Relaxed structures from a DFT study of one Pt atom on free-standing graphene with a four-atom hole (one C and its three neighbours) whose 6 rim atoms each carry one H

They can include metastable forms and reference structures, such as a clean host or a free molecule. Learned potentials proposed many of the starting structures, and made any amorphous part.

A slab (C68H6Pt), relaxed in r2SCAN+rVV10:
75
Lattice="14.7285 0 0 -7.3642 12.7552 0 0 0 14" pbc="T T F"
H 5.933 11.135 5.165
H -6.149 11.422 5.438
C 8.591 10.471 5.949
C 6.111 10.569 6.089
C 7.382 9.821 6.155
C -4.894 9.895 6.349
C -3.681 10.63 6.526
C 8.612 7.781 6.644
C -4.891 8.494 6.586
C 7.379 8.463 6.551
C 4.902 9.902 6.597
C 4.947 0.017 6.706
H 0.436 1.576 6.659
C 6.153 7.785 6.691
C -2.443 8.508 6.749
C 4.913 8.508 6.717
C -2.455 9.931 6.667
C -1.214 10.635 6.74
C -3.667 12.072 6.653
C -1.198 12.058 6.728
C 7.397 0.006 6.808
C 2.548 0.069 6.806
C 4.957 1.432 6.808
C 2.53 1.463 6.844
C 7.388 5.676 6.846
C 6.157 6.386 6.824
C 8.613 6.376 6.803
C -3.666 7.798 6.75
C 0.007 9.926 6.818
C 7.398 1.425 6.864
C 6.183 2.137 6.856
C 1.321 2.161 6.865
C 3.751 2.162 6.867
C 3.718 3.568 6.942
C 6.169 3.557 6.893
C 4.945 4.273 6.917
C 7.392 4.262 6.899
C 4.931 5.682 6.909
C 9.838 5.677 6.896
C -3.667 6.387 6.889
C 3.699 6.385 6.945
C -1.216 7.8 6.874
C 1.236 7.794 6.912
C 3.69 7.8 6.875
C 0.011 8.507 6.867
C 2.468 8.506 6.869
C 2.471 9.927 6.856
C 1.244 10.635 6.852
C 3.71 10.641 6.856
C 1.256 12.048 6.86
C 8.625 2.132 6.963
C 8.617 3.554 6.952
C 2.484 4.261 7.034
C 9.834 4.266 6.993
C -2.444 5.686 7.02
C 2.474 5.677 7.017
C -1.216 6.386 7.006
C 1.24 6.38 6.996
H -5.775 12.353 6.973
C 2.491 12.746 7.026
C 9.838 1.43 7.088
C 1.25 3.534 7.066
C 11.053 3.565 7.146
C 0.009 5.662 7.078
C 3.7 12.042 7.132
C 11.041 2.152 7.24
C -2.453 4.279 7.194
C 0.004 4.251 7.218
C -1.242 3.579 7.428
Pt 6.693 11.96 7.36
C 12.233 1.48 7.604
C 13.371 2.223 7.814
C 4.876 12.749 7.758
H -0.497 1.726 8.238
H 4.829 12.483 8.835

A slab (C68H6Pt), relaxed in r2SCAN+rVV10:
75
Lattice="14.7285 0 0 -7.3642 12.7552 0 0 0 14" pbc="T T F"
H 0.686 2.048 5.161
H -5.603 12.365 5.437
C 2.591 0.078 5.946
C 2.55 1.451 6.149
C 1.267 2.178 6.084
C -3.652 12.045 6.347
C 3.725 2.133 6.545
C -3.683 10.627 6.528
C 4.931 1.406 6.642
C 1.24 3.559 6.592
C -2.437 12.743 6.586
C 3.698 3.534 6.687
C 2.452 4.246 6.714
C -3.678 7.763 6.73
C -2.454 8.488 6.743
C 9.822 8.462 6.712
C -4.925 9.895 6.659
C -2.464 9.915 6.671
H 6.217 11.59 6.694
C 6.149 2.107 6.805
C 6.142 3.519 6.85
C 4.912 4.229 6.827
C 11.057 6.345 6.809
C 8.602 7.746 6.819
C -1.229 7.785 6.823
C 8.579 10.514 6.82
C -1.226 10.616 6.758
C -1.223 12.03 6.757
C 7.366 1.396 6.906
C 0.003 4.221 6.854
C 7.369 4.222 6.907
C -2.442 5.642 6.859
C 4.909 5.643 6.92
C 7.368 5.634 6.904
C 9.829 5.634 6.869
C 0.002 5.651 6.856
C 2.454 5.658 6.881
C 6.135 6.336 6.933
C 8.604 6.331 6.865
C -1.224 6.359 6.853
C 1.231 6.364 6.876
C 1.231 7.787 6.927
C 7.367 8.425 6.888
C 0.001 8.491 6.879
C 7.362 9.832 6.868
C 0 9.907 6.891
C 6.153 10.531 6.899
C -0.002 12.737 6.902
C 8.586 2.105 7.005
C 8.595 3.515 6.961
C -2.429 4.223 7.027
C 9.83 4.219 6.969
C 3.684 6.359 6.959
C 3.684 7.773 7.042
C 6.133 7.75 6.965
C 2.459 8.491 7.022
C 1.224 10.615 7.031
H -6.219 11.58 6.985
C 1.216 12.028 7.043
C -1.215 3.529 7.132
C 11.045 3.519 7.094
C 4.916 8.473 7.064
C 2.464 9.916 7.109
C 4.928 9.905 7.102
C 9.802 1.4 7.164
C 2.43 12.74 7.22
C 11.021 2.117 7.253
C 3.683 10.625 7.253
Pt 0.355 0.981 7.361
C 3.642 12.042 7.459
C 12.2 1.422 7.619
C 12.124 0.067 7.84
C -1.236 2.159 7.764
H 5.619 12.328 8.268
H -1.024 2.337 8.839

A slab (C68H6Pt), relaxed in r2SCAN+rVV10:
75
Lattice="14.7285 0 0 -7.3642 12.7552 0 0 0 14" pbc="T T F"
H 1.343 2.329 5.256
H -6.165 11.403 5.55
H 6.138 11.514 5.852
C 8.59 10.424 6.002
C 7.354 9.789 6.23
C 6.129 10.48 6.191
C 1.239 2.152 6.348
Pt -0.452 1.061 6.427
C -4.931 9.871 6.419
C 7.36 8.43 6.624
C 4.933 9.903 6.621
C -3.698 10.622 6.604
C 2.486 1.414 6.704
C 3.7 2.129 6.742
C 8.59 7.753 6.748
C 9.811 8.468 6.698
C -2.472 9.92 6.729
C -3.687 12.04 6.735
C 2.497 0.058 6.844
C 4.914 1.407 6.807
C 3.673 3.539 6.803
C 6.128 7.759 6.782
C -2.46 8.499 6.823
C 4.913 8.48 6.783
C -1.232 10.626 6.798
C 3.708 10.641 6.85
C -1.225 12.039 6.786
C -2.452 12.745 6.766
C 7.361 1.406 6.913
C 6.136 2.115 6.879
C 6.126 3.528 6.91
C 1.198 3.555 6.898
C 2.423 4.248 6.906
C 4.895 4.238 6.885
C 7.355 5.644 6.935
C 4.898 5.654 6.927
C 6.126 6.348 6.899
C 8.589 6.347 6.919
C 3.674 6.371 6.95
C -3.69 7.783 6.857
C -1.236 7.802 6.932
C 1.228 7.803 6.933
C 3.681 7.787 6.897
C -0.001 8.508 6.906
C 2.458 8.505 6.88
C 0 9.921 6.861
C 2.474 9.93 6.862
C 1.235 10.63 6.88
C 1.231 12.043 6.898
C 0.002 12.749 6.856
C 8.58 2.117 7.021
C 8.58 3.53 7.043
C 7.353 4.234 6.97
C 2.441 5.668 6.99
C 9.81 5.658 7.023
C 1.221 6.381 7.005
C 11.041 6.373 7.002
H -5.817 12.341 7.034
C 2.456 12.75 7.027
C 9.804 1.412 7.111
C 9.808 4.243 7.115
C -2.461 5.677 7.097
C -0.006 5.676 7.096
C -1.235 6.384 7.061
C 3.69 12.046 7.094
C -0.007 4.248 7.162
C 11.002 2.138 7.284
C 11.021 3.545 7.254
C -2.458 4.262 7.266
C -1.251 3.578 7.398
C 12.203 0.03 7.516
C 12.189 1.423 7.591
C 13.445 2.167 7.82
H 5.693 12.236 7.901
H -0.732 1.96 8.744

A slab (C68H6Pt), relaxed in r2SCAN+rVV10:
75
Lattice="14.7285 0 0 -7.3642 12.7552 0 0 0 14" pbc="T T F"
H -6.112 11.545 4.933
H 6.196 11.574 5.031
C 6.176 10.532 5.315
C 8.634 10.519 5.27
C 7.402 9.847 5.382
C -4.89 9.916 5.634
C 7.403 8.462 5.683
C 4.97 9.926 5.668
C 6.171 7.782 5.795
C 8.633 7.779 5.797
C -4.874 8.494 5.797
C 4.951 8.499 5.799
C -3.659 10.647 5.835
C 7.404 0.013 5.891
C 7.403 1.428 5.929
C 7.4 5.669 5.936
C 6.171 6.37 5.905
C 8.633 6.37 5.927
C -3.649 7.799 5.928
C 3.721 7.799 5.914
C -2.421 8.511 5.911
C 2.496 8.514 5.907
C -2.433 9.939 5.867
C 0.037 9.934 5.91
C 2.51 9.944 5.878
C -1.192 10.644 5.894
C 1.27 10.645 5.902
C 3.739 10.662 5.869
C -1.187 12.06 5.885
C 1.266 12.059 5.909
C 4.956 0.016 5.965
C 9.852 0.014 6.025
C 4.96 1.43 6.015
C 6.183 2.138 5.957
C 8.624 2.139 6.005
C 6.175 3.551 5.975
C 8.627 3.55 6.032
C 4.947 4.261 6.018
C 7.402 4.256 5.974
C 4.945 5.674 5.978
C 9.855 5.676 6.04
C -3.645 6.384 6.045
C 3.715 6.382 5.999
C -1.194 7.806 5.995
C 1.265 7.803 5.985
C 0.036 8.514 5.96
C -3.645 12.066 6.045
C 9.843 1.43 6.101
C 3.729 3.558 6.133
C 9.855 4.26 6.127
C 2.487 5.672 6.112
C -1.192 6.385 6.137
C 1.258 6.378 6.108
C 3.721 12.074 6.107
C 3.755 2.151 6.16
C 2.486 4.253 6.23
C -2.418 5.683 6.172
C 0.027 5.666 6.233
C 11.039 2.147 6.335
C 11.06 3.563 6.316
C 2.582 0.053 6.398
C 2.557 1.447 6.425
C -2.418 4.276 6.385
C 12.223 0.062 6.522
C 1.282 3.536 6.487
C 0.02 4.25 6.491
C 12.211 1.429 6.662
C 1.33 2.139 6.721
C -1.22 3.59 6.666
H -5.698 12.298 6.675
H 5.758 12.301 6.824
C 13.307 2.231 7.304
Pt 0.105 1.092 7.838
H 12.926 2.489 8.311
H 14.075 0.272 9.067

A slab (C68H6Pt), relaxed in r2SCAN+rVV10:
75
Lattice="14.7285 0 0 -7.3642 12.7552 0 0 0 14" pbc="T T F"
H 8.65 9.999 5.153
Pt -6.12 12.389 5.774
C 8.6 10.441 6.169
H 6.162 11.633 6.687
C -4.873 9.898 6.841
C 7.333 9.888 6.775
C 6.157 10.578 6.927
C 8.593 7.797 7.078
C -4.887 8.517 7.072
C 7.361 8.495 7.051
C -3.68 10.63 7.075
C 8.59 6.4 7.247
C -3.665 12.051 7.178
C 2.418 0.002 7.332
C 4.9 0.004 7.268
H 0.379 1.612 7.286
C 7.358 5.692 7.312
C 6.135 6.4 7.343
C -3.671 7.813 7.307
C 6.138 7.814 7.261
C -2.446 9.929 7.263
C 4.934 9.953 7.314
C -1.22 10.646 7.348
C -1.221 12.058 7.307
C 7.365 0.019 7.377
C 4.909 1.441 7.359
C 7.358 1.439 7.38
C 2.465 1.475 7.394
C 6.127 2.146 7.368
C 1.286 2.178 7.433
C 3.699 2.162 7.419
C 6.128 3.568 7.388
C 8.577 3.572 7.424
C 4.909 4.282 7.437
C 7.354 4.278 7.368
C 4.911 5.697 7.447
C 9.815 5.694 7.373
C -3.683 6.401 7.422
C -2.445 8.518 7.353
C 4.918 8.531 7.362
C 8.571 2.155 7.454
C 3.682 3.575 7.478
C 9.8 4.289 7.477
C 3.689 6.407 7.528
C -1.217 7.811 7.505
C 3.694 7.824 7.499
C 0.011 8.525 7.521
C 2.471 8.533 7.533
C 0.016 9.942 7.462
C 2.487 9.957 7.546
C 1.241 10.656 7.512
C 1.232 12.075 7.476
C 9.81 0.038 7.607
C 9.794 1.452 7.604
C 1.224 3.57 7.633
C 2.456 4.283 7.584
C -2.462 5.696 7.587
C 2.461 5.699 7.607
C -1.228 6.402 7.626
C 1.232 6.4 7.629
C 1.239 7.819 7.567
C 3.72 10.668 7.561
C 11.017 3.588 7.67
C 12.245 4.289 7.738
C -0.001 5.681 7.709
C 10.989 2.182 7.784
C -0.009 4.268 7.818
C 3.688 12.1 7.786
C -1.271 3.574 8.004
C 12.154 0.087 8.21
C 12.166 1.495 8.176
H -5.53 12.333 8.161
C 13.337 2.242 8.403
H 5.69 12.335 8.529
H -0.554 1.726 8.847

A slab (C68H6Pt), relaxed in r2SCAN+rVV10:
75
Lattice="14.7285 0 0 -7.3642 12.7552 0 0 0 14" pbc="T T F"
H 1.739 2.499 5.164
Pt -0.309 1.263 5.79
C 1.383 2.23 6.18
H -5.788 12.273 6.681
C 2.498 1.405 6.778
C 2.49 0.042 6.927
C 1.226 3.587 6.858
C 3.691 2.128 7.06
C 3.678 3.543 7.093
C -0.003 4.254 7.099
C 2.431 4.265 7.086
C -1.242 3.557 7.205
C 4.892 1.408 7.268
C 6.118 3.526 7.337
C 4.89 4.239 7.269
C 12.275 4.242 7.31
C -0.013 5.671 7.291
C 2.433 5.669 7.32
C -3.722 12.05 7.319
H 5.778 12.281 7.268
C 12.199 0.026 7.424
C 12.218 1.398 7.405
C 6.117 2.113 7.356
C 11.005 2.123 7.442
C 13.515 2.094 7.35
C 8.573 3.522 7.426
C 11.024 3.53 7.4
C 7.345 4.23 7.407
C 9.805 4.233 7.418
C -2.469 5.668 7.357
C 4.889 5.652 7.396
C 9.801 5.651 7.438
C -1.245 6.375 7.387
C 1.21 6.379 7.37
C 3.662 6.366 7.436
C 11.03 6.368 7.434
C -2.483 12.747 7.364
C 7.338 1.403 7.457
C 9.789 1.401 7.49
C 8.564 2.11 7.457
C 7.345 5.64 7.469
C 6.114 6.342 7.511
C 8.578 6.344 7.508
C -3.709 7.784 7.525
C -1.255 7.797 7.495
C 1.208 7.796 7.516
C -2.483 8.502 7.55
C -0.023 8.502 7.537
C -1.26 10.628 7.541
C -1.259 12.041 7.5
C -0.029 12.746 7.527
C 3.662 7.774 7.593
C 2.435 8.491 7.626
C 9.792 8.477 7.649
C -2.502 9.931 7.568
C -0.026 9.917 7.573
C -3.734 10.644 7.578
C 1.207 10.622 7.623
C 1.198 12.036 7.601
C 3.66 12.029 7.622
C 2.427 12.74 7.58
C 6.112 7.746 7.696
C 8.574 7.755 7.65
C 4.892 8.462 7.747
C 2.445 9.914 7.702
C 7.345 8.426 7.815
C -4.96 9.901 7.812
C 3.674 10.615 7.807
C 4.904 9.869 8.001
H -0.554 1.798 8.179
C 7.349 9.792 8.192
C 8.576 10.487 8.226
C 6.116 10.436 8.402
H -6.168 11.525 8.53
H 6.141 11.423 8.836

A slab (C68H6Pt), relaxed in r2SCAN+rVV10:
75
Lattice="14.7285 0 0 -7.3642 12.7552 0 0 0 14" pbc="T T F"
H -6.246 10.994 5.63
H -5.28 12.667 5.63
C 2.494 0.087 6.629
H 0.426 1.721 6.582
C 8.536 10.552 6.629
H 6.086 11.525 6.583
C 2.501 1.522 6.944
C 1.313 2.226 6.937
C 7.296 9.828 6.944
C -4.897 9.881 6.891
C 6.093 10.504 6.937
C -3.673 10.624 6.925
C -3.642 12.056 6.891
C -4.908 8.506 7.156
C -2.453 9.92 7.165
C -2.457 12.752 7.156
C 4.914 1.432 7.284
C 3.706 2.164 7.275
C -3.68 7.795 7.301
C 8.58 7.783 7.284
C -2.456 8.504 7.299
C 7.342 8.463 7.275
C -1.229 10.63 7.299
C -1.227 12.044 7.301
C 7.355 0.003 7.437
C 6.125 2.13 7.437
C 1.231 3.564 7.366
C 8.582 6.386 7.437
C 11.039 6.384 7.437
C 4.893 9.907 7.366
C 7.352 1.422 7.475
C 6.126 3.55 7.527
C 3.684 3.564 7.469
C 2.456 4.268 7.511
C -2.466 5.672 7.53
C 7.353 5.674 7.527
C 9.809 5.676 7.475
C -1.236 6.38 7.545
C -1.23 7.793 7.453
C 6.12 7.782 7.469
C -0.003 8.505 7.494
C 4.896 8.494 7.511
C 0 9.923 7.454
C 1.221 10.635 7.545
C 1.218 12.055 7.531
C 9.799 0.015 7.647
C 8.565 2.136 7.565
C 8.573 3.553 7.562
C -0.004 4.243 7.587
C 4.907 4.262 7.56
C 7.35 4.26 7.55
C 9.797 4.269 7.565
C 12.251 4.261 7.647
C -0.007 5.659 7.592
C 2.449 5.677 7.624
C 4.901 5.674 7.618
C 1.222 6.379 7.593
C 3.676 6.381 7.65
C 6.126 6.374 7.56
C 1.222 7.798 7.573
C 3.672 7.795 7.624
C 2.45 8.507 7.593
C 2.46 9.931 7.592
C 3.687 10.637 7.587
C 9.79 1.429 7.658
C 11.021 3.562 7.658
C 10.995 2.155 7.757
C -1.25 3.535 7.773
C 3.677 12.07 7.773
Pt -6.273 12.125 7.868
C 12.2 1.459 8.026
C 12.174 0.057 8.101
C 13.402 2.184 8.101
H -0.434 1.633 8.37
H 5.732 12.314 8.37

A slab (C68H6Pt), relaxed in r2SCAN+rVV10:
75
Lattice="14.7285 0 0 -7.3642 12.7552 0 0 0 14" pbc="T T F"
H 0.189 0.477 5.099
H -6.169 11.423 5.727
H 6.171 11.531 6.081
C 8.598 10.456 6.208
Pt -0.38 1.268 6.392
C 7.368 9.808 6.439
C 6.142 10.5 6.4
C -4.919 9.897 6.627
C 7.376 8.45 6.833
C 4.947 9.919 6.821
C -3.691 10.646 6.811
C -4.904 8.493 6.898
C -2.463 9.948 6.935
C -3.683 12.075 6.946
C 4.924 0.023 6.985
C 2.472 1.457 7.036
C 1.227 2.167 6.952
C 6.145 7.78 6.998
C 8.606 7.775 6.952
C -2.45 8.524 7.027
C 4.927 8.499 6.993
C -1.221 10.656 7
C 3.724 10.665 7.04
C -1.213 12.07 6.993
C 7.382 0.021 7.063
C 2.507 0.069 7.077
C 4.922 1.437 7.067
C 7.378 1.434 7.129
C 6.152 2.141 7.126
C 3.704 2.16 7.08
C 6.145 6.372 7.134
C 8.606 6.372 7.129
C -3.677 7.809 7.058
C -1.224 7.826 7.146
C 3.696 7.807 7.119
C 0.009 8.532 7.116
C 2.473 8.528 7.094
C 0.012 9.949 7.06
C 2.49 9.955 7.061
C 1.249 10.656 7.076
C 1.25 12.07 7.095
C 9.841 0.021 7.218
C 8.604 2.142 7.229
C 3.692 3.565 7.159
C 6.146 3.554 7.171
C 4.918 4.266 7.179
C 7.374 4.258 7.205
C 4.917 5.679 7.189
C 7.374 5.67 7.164
C 9.829 5.682 7.231
C -3.674 6.399 7.208
C 3.69 6.391 7.2
C 1.241 7.823 7.154
C 9.831 1.438 7.307
C 1.218 3.551 7.273
C 8.602 3.555 7.259
C 2.454 4.263 7.256
C 9.827 4.269 7.327
C -2.446 5.704 7.323
C 0.001 5.697 7.349
C 2.459 5.685 7.264
C -1.224 6.413 7.291
C 1.235 6.402 7.251
C 3.717 12.076 7.272
H -5.801 12.339 7.252
C 11.037 2.162 7.491
C 11.044 3.575 7.473
C -2.448 4.296 7.511
C -0.008 4.285 7.469
C 12.243 0.06 7.642
C -1.239 3.606 7.711
C 12.237 1.455 7.78
H 5.756 12.27 7.967
C 13.451 2.2 8.072
H -0.65 1.879 8.901

A slab (C68H6Pt), relaxed in r2SCAN+rVV10:
75
Lattice="14.7285 0 0 -7.3642 12.7552 0 0 0 14" pbc="T T F"
H -6.154 11.561 4.961
H 6.157 11.58 5.074
C 6.141 10.535 5.348
C 8.596 10.526 5.27
C 7.367 9.851 5.389
C -4.922 9.914 5.592
C 8.601 7.776 5.742
C 7.371 8.46 5.663
C 9.823 8.491 5.733
C 4.938 9.922 5.698
C 7.374 0.008 5.815
C 7.37 1.424 5.84
C 8.601 6.364 5.846
C -3.679 7.795 5.846
C 6.14 7.778 5.782
C -2.45 8.507 5.839
C 4.92 8.494 5.812
C -2.463 9.934 5.798
C -3.689 10.643 5.774
C -1.221 10.639 5.828
C -1.218 12.055 5.805
C 4.924 0.012 5.879
C 4.923 1.425 5.935
C 6.147 2.132 5.871
C 8.594 2.133 5.91
C 6.141 3.545 5.902
C 8.595 3.544 5.925
C 7.368 4.249 5.886
C 7.368 5.663 5.866
C 9.825 5.67 5.932
C -3.675 6.38 5.945
C 6.139 6.364 5.87
C -1.223 7.802 5.94
C 3.689 7.793 5.927
C 0.006 8.511 5.93
C 2.466 8.509 5.918
C 0.007 9.931 5.87
C 2.48 9.939 5.887
C 1.239 10.64 5.88
C 3.707 10.656 5.897
C 1.237 12.054 5.864
C 9.822 0.01 5.991
C 9.815 1.427 6.025
C 4.911 4.253 5.983
C 9.825 4.254 6.007
C 4.912 5.667 5.959
C 3.683 6.374 6.004
C 1.235 7.799 5.984
C -3.675 12.063 5.982
C 3.715 2.14 6.123
C 3.694 3.55 6.124
C -2.448 5.68 6.076
C 2.455 5.665 6.13
C -1.22 6.381 6.081
C 1.228 6.377 6.119
C 3.69 12.07 6.123
C 11.015 2.144 6.242
C 11.032 3.558 6.191
C -0.002 5.665 6.225
C 2.454 4.245 6.26
C -2.449 4.274 6.27
C 2.566 0.034 6.402
C 12.185 0.067 6.544
C 2.539 1.424 6.45
C -0.014 4.253 6.505
C 12.188 1.44 6.615
C 1.248 3.539 6.567
C -1.264 3.594 6.606
H -5.671 12.276 6.781
C 1.369 2.151 6.892
H 5.717 12.309 6.867
C 13.306 2.239 7.205
Pt 0.209 1.254 8.054
H 12.956 2.489 8.237
H 1.26 0.469 9.039
